Relaxed crystal structures

Ga4SnO8 (C2/m), relaxed in HSE06:
{"group": "C2/m", "cell": {"a": 12.16, "b": 3.091, "c": 9.588, "beta": 123.49}, "sites": [["Ga", "4i", 0.2397, 0, 0.6341], ["Ga", "4i", 0.4652, 0, 0.2936], ["Sn", "2a", 0, 0, 0], ["O", "4i", 0.1035, 0, 0.6828], ["O", "4i", 0.1721, 0, 0.2272], ["O", "4i", 0.3541, 0, 0.54], ["O", "4i", 0.4391, 0, 0.0846]]}

In2Ga4O9 (P-3c1), relaxed in HSE06:
{"group": "P-3c1", "cell": {"a": 5.151, "c": 13.836}, "sites": [["In", "4c", 0, 0, 0.1398], ["Ga", "4d", "1/3", "2/3", 0.0188], ["Ga", "4d", "1/3", "2/3", 0.3108], ["O", "6f", 0.679, 0, 0.25], ["O", "12g", 0.0295, 0.3868, 0.419]]}

In3Ga5O12 (Ia-3d), relaxed in HSE06:
{"group": "Ia-3d", "cell": {"a": 12.105}, "sites": [["In", "24c", 0.125, 0, 0.25], ["Ga", "16a", 0, 0, 0], ["Ga", "24d", 0.375, 0, 0.25], ["O", "96h", 0.0246, 0.0556, 0.6517]]}
